Relaxed structures from a DFT study of these cases:
- the H-S pair (interstitial H and S off-centre on a vacant Al site) in Al (Fm-3m); 108-site supercell
- interstitial H in Al (Fm-3m); 108-site supercell
- S off-centre on a vacant Al site in Al (Fm-3m); 108-site supercell

They can include metastable forms, forms that only their symmetry keeps from distorting, and reference structures, such as a clean host or a free molecule. Many lattices were held, and may come from another functional. Learned potentials proposed many of the starting structures, and made any amorphous part.

A supercell with interstitial H and S in place of Al (107 Al, 1 H and 1 S atoms), relaxed in r2SCAN:
109
Lattice="0 0 11.9621 11.9621 0 0 0 11.9621 0" pbc="T T T"
Al 5.993 2.002 0.012
Al 9.965 1.995 0.008
Al 3.997 4.011 0.032
Al 7.977 3.996 0.019
Al 11.961 3.989 0.019
Al 1.993 5.984 0.008
Al 5.995 5.997 0.014
Al 9.955 5.994 0.006
Al 3.991 7.985 0.004
Al 7.969 7.98 0.008
Al 11.954 7.972 0.019
Al 1.985 9.957 0.012
Al 5.98 9.969 -0.001
Al 9.953 9.955 0.014
Al 7.964 11.958 0.004
Al 11.938 11.953 0.032
Al 1.994 0 1.992
Al 0.003 1.992 2.002
Al 3.988 1.994 1.992
Al 7.969 1.991 1.988
Al 1.996 3.984 2.002
Al 6 3.996 1.996
Al 9.972 3.991 1.996
Al 4.001 5.991 1.985
Al 7.982 5.989 2.001
Al 11.958 5.977 1.996
Al 1.996 7.981 1.988
Al 5.989 7.98 1.988
Al 9.96 7.968 2.001
Al 11.954 9.95 1.996
Al 3.991 9.965 1.983
Al 7.969 9.96 1.988
Al 9.959 11.948 1.985
Al 5.985 11.958 1.983
Al 1.999 1.988 3.976
Al 5.989 1.995 3.984
Al 9.94 1.99 3.959
Al 0.015 3.973 4.006
Al 4.006 3.99 3.972
Al 7.977 3.991 3.991
Al 1.997 6.009 3.959
Al 5.987 5.994 3.974
Al 9.974 5.975 3.993
Al 4.001 7.983 3.978
Al 7.982 7.968 3.979
Al 11.958 7.972 3.991
Al 1.993 9.96 3.984
Al 5.995 9.955 3.972
Al 9.955 9.963 3.974
Al 7.966 11.948 3.978
Al 11.96 11.944 3.972
Al 3.996 11.953 3.962
Al 11.875 1.926 5.894
Al 2.061 4.074 5.894
Al 4.028 1.978 5.954
Al 7.983 1.992 5.985
Al 6 3.989 5.98
Al 9.987 3.973 5.996
Al 0.015 5.962 5.996
Al 4.006 5.996 5.979
Al 7.977 5.977 5.977
Al 1.996 7.966 5.985
Al 6 7.972 5.973
Al 9.972 7.972 5.977
Al 3.997 9.936 5.957
Al 7.977 9.95 5.973
Al 11.961 9.949 5.98
Al 2.009 11.922 5.954
Al 9.953 11.944 5.979
Al 6.013 11.953 5.957
S 1.543 2.444 7.524
Al 4.024 11.926 7.896
Al 7.973 0 7.975
Al 5.972 1.996 7.973
Al 9.957 1.988 7.98
Al 4.028 4.015 7.99
Al 7.983 3.984 7.977
Al 11.875 4.074 8.042
Al 1.999 5.992 7.98
Al 5.989 5.984 7.974
Al 9.94 6.009 7.979
Al 0.003 7.966 7.977
Al 3.988 7.977 7.975
Al 7.969 7.981 7.977
Al 1.991 9.978 7.973
Al 5.993 9.957 7.966
Al 9.965 9.96 7.974
Al 11.935 11.922 7.99
H 2.997 0.99 8.978
Al 5.975 0.009 9.96
Al 7.973 1.994 9.969
Al 11.935 1.978 10.009
Al 4.024 2.073 10.005
Al 2.009 4.015 10.009
Al 6.013 4.011 9.978
Al 9.953 3.99 9.987
Al 3.996 6.006 9.977
Al 7.966 5.991 9.982
Al 11.96 5.996 9.987
Al 1.994 7.977 9.969
Al 5.985 7.985 9.973
Al 9.959 7.983 9.982
Al 11.938 9.936 9.978
Al 3.979 9.975 9.96
Al 7.964 9.965 9.973
Al 1.915 11.926 10.005
Al 9.943 11.953 9.977
Al 3.979 0.009 11.956
Al 1.991 1.996 11.953

A supercell with interstitial H and S in place of Al (107 Al, 1 H and 1 S atoms), relaxed in r2SCAN:
109
Lattice="0 0 11.9621 11.9621 0 0 0 11.9621 0" pbc="T T T"
Al 1.951 2.036 0.05
Al 6.033 2.024 0.032
Al 9.977 1.989 0
Al 3.994 4.007 0.022
Al 7.989 3.994 0.004
Al 1.999 5.973 0
Al 5.985 5.989 0.006
Al 9.964 5.986 0.002
Al 11.955 7.96 0.004
Al 1.963 9.917 0.032
Al 9.961 9.965 0.006
Al 11.943 11.955 0.022
Al 5.967 0.008 1.981
Al 9.967 -0.001 1.998
Al 3.998 2.008 2.032
Al 7.995 2 2.003
Al 11.953 1.996 2.007
Al 1.992 3.997 2.007
Al 5.994 4.012 2.009
Al 9.963 3.989 2.005
Al 3.989 5.983 1.998
Al 7.983 5.99 2
Al 11.961 5.987 2.005
Al 1.987 7.954 2.003
Al 5.98 7.969 1.995
Al 9.959 7.967 2
Al 3.979 9.983 1.981
Al 7.981 9.97 1.995
Al 11.937 9.955 2.009
Al 1.979 11.952 2.032
Al 0 0.002 3.992
Al 3.984 0.003 3.982
Al 7.971 0 3.973
Al 1.992 1.995 4.01
Al 5.984 1.997 4.005
Al 9.959 1.997 3.996
Al 3.985 3.987 3.992
Al 7.985 3.998 3.995
Al 11.946 4.003 3.987
Al 1.99 5.99 3.996
Al 5.984 5.986 3.994
Al 9.963 5.986 3.992
Al 3.987 7.978 3.973
Al 7.982 7.968 3.991
Al 11.951 7.965 3.995
Al 1.99 9.966 4.005
Al 5.985 9.964 3.984
Al 9.963 9.965 3.994
Al 2.002 0.003 5.999
Al 3.984 1.985 5.999
Al 7.987 1.996 5.976
Al 11.942 2.006 5.958
Al 1.981 4.008 5.958
Al 5.988 3.986 5.975
Al 9.964 3.999 5.977
Al 3.989 5.989 5.973
Al 7.983 5.986 5.975
Al 11.95 5.985 5.977
Al 1.991 7.962 5.976
Al 5.991 7.963 5.969
Al 9.964 7.966 5.975
Al 3.994 9.945 5.964
Al 0.001 9.962 5.975
Al 7.987 9.958 5.969
Al 6.004 11.956 5.964
Al 9.96 11.961 5.973
Al 1.933 2.055 7.926
Al 4.058 11.891 7.901
Al 7.982 0.002 7.975
Al 11.942 0.003 7.954
Al 5.989 1.988 7.972
Al 9.968 1.999 7.981
Al 3.985 4.008 7.954
Al 7.982 3.995 7.964
Al 11.946 4.003 7.974
Al 1.988 5.981 7.981
Al 5.992 5.992 7.971
Al 9.966 5.983 7.966
Al 3.986 7.968 7.975
Al 7.986 7.963 7.963
Al 11.954 7.968 7.964
Al 6.008 9.941 7.954
Al 2 9.96 7.972
Al 9.958 9.957 7.971
H 2.994 0.993 8.968
Al 3.999 9.938 9.946
Al 6.012 11.95 9.946
Al 0.02 1.978 9.98
Al 7.991 1.995 9.967
Al 4.106 2.147 9.957
Al 2.009 3.967 9.98
Al 6.026 4.03 9.969
Al 9.969 3.983 9.964
Al 0.005 5.98 9.964
Al 3.989 5.973 9.973
Al 7.993 5.993 9.966
Al 1.992 7.958 9.967
Al 5.984 7.96 9.964
Al 9.957 7.956 9.966
Al 11.919 9.923 9.969
Al 7.989 9.965 9.964
Al 1.84 11.843 9.957
Al 9.977 11.96 9.973
S 3.628 0.36 11.462
Al 7.961 0.004 11.957
Al 11.951 3.998 11.961
Al 3.983 7.988 11.957
Al 7.966 7.983 11.959
Al 5.972 9.977 11.955

A supercell with interstitial H and S in place of Al (107 Al, 1 H and 1 S atoms), relaxed in r2SCAN:
109
Lattice="0 0 11.9621 11.9621 0 0 0 11.9621 0" pbc="T T T"
Al 3.976 0.009 0.017
Al 7.978 0.002 0.015
Al 1.992 1.997 0.002
Al 6.003 2.004 0.03
Al 9.98 2.002 0.003
Al 0.008 3.987 0.005
Al 3.989 4.015 0.025
Al 7.986 4.001 0.017
Al 1.986 5.972 0.004
Al 9.978 5.974 0.009
Al -0.001 7.962 0.009
Al 3.985 7.972 0.008
Al 7.978 7.972 0.013
Al 1.992 9.948 0.016
Al 9.96 9.967 0.008
Al 11.948 11.959 0.032
Al 1.98 0.001 1.99
Al 9.961 0.003 1.998
Al 0 1.999 1.996
Al 3.976 1.996 1.986
Al 7.987 1.991 1.996
Al 1.985 3.99 1.988
Al 5.984 4.002 1.995
Al 9.976 3.984 1.996
Al 0.005 5.972 1.989
Al 3.984 5.978 1.993
Al 7.98 5.973 1.992
Al 1.985 7.965 1.993
Al 5.979 7.977 1.995
Al 9.966 7.962 1.988
Al 3.987 9.968 1.995
Al 7.969 9.97 2.001
Al 11.959 9.96 1.996
Al 5.98 11.958 2.003
Al 0.003 0.004 3.991
Al 3.974 0.003 3.975
Al 1.989 2.002 3.979
Al 5.98 2.017 3.963
Al 9.958 1.988 3.99
Al 3.976 3.992 3.987
Al 7.981 3.991 3.988
Al 11.956 3.989 3.973
Al 1.983 5.974 3.973
Al 5.981 5.98 3.988
Al 9.977 5.977 3.974
Al 0.006 7.963 3.983
Al 3.979 7.957 3.961
Al 7.979 7.96 3.974
Al 1.985 9.97 3.983
Al 5.982 9.959 3.982
Al 9.981 9.967 3.973
Al 7.97 11.948 3.998
Al 5.963 0.057 5.885
Al 3.95 9.927 5.926
Al 8.02 9.918 5.926
Al 1.985 0.003 5.987
Al 3.978 1.987 5.989
Al 7.962 1.98 5.994
Al 11.945 1.994 5.953
Al 1.977 4.011 5.958
Al 5.976 3.976 5.987
Al 9.96 3.997 5.97
Al 3.983 5.967 5.98
Al 7.974 5.965 5.979
Al 11.959 5.976 5.973
Al 5.971 7.94 5.963
Al 1.975 7.967 5.976
Al 9.974 7.964 5.978
Al 11.954 9.971 5.988
Al 9.951 11.949 5.994
S 6.37 10.415 7.672
Al 1.931 2.053 7.903
Al 4.073 11.863 7.921
Al 11.96 -0.001 7.98
Al 8.06 0.092 8.02
Al 5.978 2.002 7.982
Al 10.001 2.024 7.976
Al 3.984 3.978 7.978
Al 7.973 3.98 7.976
Al 11.955 4.017 7.97
Al 2.004 5.99 7.973
Al 5.983 5.992 7.972
Al 9.962 5.986 7.972
Al 7.986 7.943 7.982
Al 4.001 7.993 7.968
Al 11.959 7.975 7.976
Al 2.009 9.973 7.975
Al 9.968 9.967 7.977
H 3.012 0.982 8.962
Al 5.963 0.035 10.015
Al 9.978 0 9.98
Al 0.019 1.989 9.975
Al 7.977 2.004 9.981
Al 4.048 2.075 10.042
Al 1.993 3.986 9.967
Al 6.003 4.008 9.973
Al 9.974 4 9.98
Al 0.007 5.974 9.972
Al 3.987 5.975 9.966
Al 7.982 5.974 9.972
Al 1.986 7.974 9.968
Al 5.982 7.986 9.957
Al 9.978 7.962 9.975
Al 11.937 9.946 9.972
Al 3.981 9.973 9.974
Al 7.991 9.953 9.998
Al 1.917 11.896 10.034
Al 5.98 9.976 11.947
Al 5.985 5.999 11.958
